Relaxed surfaces of MnNb4S8 (P63/mmc)

Miller indices refer to the conventional cell with roughly a = 6.7 Å, c = 12.6 Å. A slab's termination, or an adsorbate's site, needn't be the most stable one. Unless it was free, the lattice is the bulk crystal's, which may come from another functional.

A (0001) slab (4 Mn, 16 Nb and 32 S atoms, net moment 15.3 μB), relaxed in r2SCAN:
52
Lattice="6.7143 0 0 0 11.6296 0 0 0 27.269" pbc="T T F"
Mn 0 0.013 7.718
S 3.357 1.951 8.915
S 0 7.742 8.942
S 0 1.983 8.954
S 1.671 4.84 8.985
S 5.043 4.84 8.985
S 3.357 7.752 8.993
S 1.705 10.648 8.959
S 5.009 10.648 8.959
Nb 3.357 0.093 10.528
Nb 1.752 2.887 10.523
Nb 4.962 2.887 10.523
Nb 3.357 5.799 10.495
Nb 0 5.854 10.527
Nb 1.631 8.68 10.534
Nb 5.083 8.68 10.534
Nb 0 0.009 10.554
S 3.357 1.944 12.115
S 0 1.976 12.062
S 1.672 4.836 12.078
S 5.042 4.836 12.078
S 0 7.746 12.107
S 3.357 7.751 12.078
S 1.704 10.651 12.066
S 5.01 10.651 12.066
Mn 0 0.011 13.62
Mn 3.357 5.804 13.649
S 1.685 0.978 15.191
S 5.029 0.978 15.191
S 3.357 3.839 15.207
S 0 3.87 15.154
S 1.653 6.793 15.203
S 5.061 6.793 15.203
S 0 9.693 15.191
S 3.357 9.698 15.162
Nb 1.605 2.928 16.746
Nb 5.109 2.928 16.746
Nb 0 5.722 16.741
Nb 3.357 5.806 16.715
Nb 1.726 8.764 16.735
Nb 4.988 8.764 16.735
Nb 3.357 11.591 16.742
Nb 0 0.016 16.774
S 1.686 0.974 18.284
S 5.028 0.974 18.284
S 3.357 3.832 18.315
S 1.652 6.796 18.31
S 5.062 6.796 18.31
S 0 9.692 18.276
S 3.357 9.703 18.327
S 0 3.864 18.354
Mn 3.357 5.802 19.551

A (0001) slab (2 Mn, 8 Nb and 16 S atoms, net moment 8 μB), relaxed in r2SCAN with the first 13 atoms held:
26
Lattice="6.7143 0 0 -3.3572 5.8148 0 0 0 25.7403" pbc="T T F"
Nb 0 0 10.512
Nb 3.357 0.074 10.512
Nb 1.743 2.87 10.512
Nb 4.971 2.87 10.512
S 3.357 1.938 12.106
S 0 1.953 12.058
S -1.666 4.838 12.058
S 1.666 4.838 12.058
Mn 0 0 13.634
S 1.692 0.977 15.211
S 5.023 0.977 15.211
S 0 3.877 15.163
S 3.357 3.862 15.211
Mn 0 0 7.704
S 3.357 1.938 8.903
S 0 1.973 8.935
S -1.648 4.828 8.935
S 1.648 4.828 8.935
Nb 0 0 16.794
Nb -1.624 2.939 16.757
Nb 1.624 2.939 16.757
Nb 0 5.752 16.757
S 1.692 0.977 18.288
S 5.022 0.977 18.288
S 0 3.877 18.344
S 3.357 3.861 18.288
